Relaxed crystal structures

CNI (R3m), relaxed in r2SCAN+rVV10:
{"group": "R3m", "cell": {"a": 6.634, "c": 5.877}, "sites": [["C", "3a", 0, 0, 0], ["N", "3a", 0, 0, 0.1972], ["I", "3a", 0, 0, 0.6586]]}

HIO (Pnma), relaxed in r2SCAN+rVV10:
{"group": "Pnma", "cell": {"a": 4.446, "b": 7.526, "c": 7.585}, "sites": [["H", "4c", 0.1602, 0.25, 0.2285], ["I", "4a", 0, 0, 0], ["O", "4c", 0.4732, 0.25, 0.3446]]}

IOCl (P21), relaxed in r2SCAN+rVV10:
{"group": "P2_1", "cell": {"a": 4.715, "b": 4.199, "c": 7.514, "beta": 107.22}, "sites": [["I", "2a", 0.8655, 0, 0.1516], ["O", "2a", 0.922, 0.5803, 0.0579], ["Cl", "2a", 0.6521, 0.6717, 0.3533]]}

HgICl (Cmc21), relaxed in r2SCAN+rVV10:
{"group": "Cmc2_1", "cell": {"a": 4.536, "b": 7.129, "c": 12.503}, "sites": [["Hg", "4a", 0, 0.344, 0], ["I", "4a", 0, 0.0707, 0.1418], ["Cl", "4a", 0, 0.4042, 0.3762]]}

IBrCl (P21/c), relaxed in r2SCAN+rVV10:
{"group": "P2_1/c", "cell": {"a": 10.571, "b": 4.543, "c": 8.399, "beta": 101}, "sites": [["Br", "4e", 0.0015, 0.1474, 0.1153], ["I", "4e", 0.6663, 0.7461, 0.0407], ["Cl", "4e", 0.6663, 0.4233, 0.7908]]}

ICl (Cmcm), relaxed in r2SCAN+rVV10:
{"group": "Cmcm", "cell": {"a": 6.742, "b": 4.846, "c": 8.248}, "sites": [["I", "4a", 0, 0, 0], ["Cl", "4c", 0, 0.3172, 0.25]]}

NICl (C2/m), relaxed in r2SCAN+rVV10:
{"group": "C2/m", "cell": {"a": 9.755, "b": 8.397, "c": 4.435, "beta": 90.73}, "sites": [["I", "4e", 0.25, 0.25, 0], ["Cl", "4i", 0.3486, 0, 0.2586], ["N", "4i", -0.0077, 0, 0.6221]]}

XeIBr (P21/c), relaxed in r2SCAN+rVV10:
{"group": "P2_1/c", "cell": {"a": 13.653, "b": 4.759, "c": 8.739, "beta": 99.2}, "sites": [["I", "4e", 0.1294, 0.25, 0.0323], ["Br", "4e", 0.129, 0.591, 0.2822], ["Xe", "4e", 0.3934, 0.7501, 0.0983]]}

IBrCl (C2/m), relaxed in r2SCAN+rVV10:
{"group": "C2/m", "cell": {"a": 8.298, "b": 7.826, "c": 6.88, "beta": 107.16}, "sites": [["I", "4f", 0.25, 0.25, 0.5], ["Cl", "4i", 0.5939, 0, 0.2815], ["Br", "4i", 0.8824, 0, 0.0569]]}

XeICl (P21/c), relaxed in r2SCAN+rVV10:
{"group": "P2_1/c", "cell": {"a": 13.673, "b": 4.657, "c": 8.399, "beta": 98.65}, "sites": [["I", "4e", 0.1269, 0.2501, 0.0311], ["Cl", "4e", 0.1265, 0.5693, 0.281], ["Xe", "4e", 0.3898, 0.7503, 0.098]]}

XeIBr (P21/c), relaxed in r2SCAN:
{"group": "P2_1/c", "cell": {"a": 14.453, "b": 4.987, "c": 8.802, "beta": 98.74}, "sites": [["I", "4e", 0.1268, 0.2499, 0.0317], ["Br", "4e", 0.1264, 0.5727, 0.2816], ["Xe", "4e", 0.3902, 0.75, 0.0976]]}

NIBr (C2/m), relaxed in r2SCAN+rVV10:
{"group": "C2/m", "cell": {"a": 10.043, "b": 8.747, "c": 4.509, "beta": 89.34}, "sites": [["I", "4e", 0.25, 0.25, 0], ["Br", "4i", 0.3489, 0, 0.2795], ["N", "4i", 0.9958, 0, 0.6212]]}
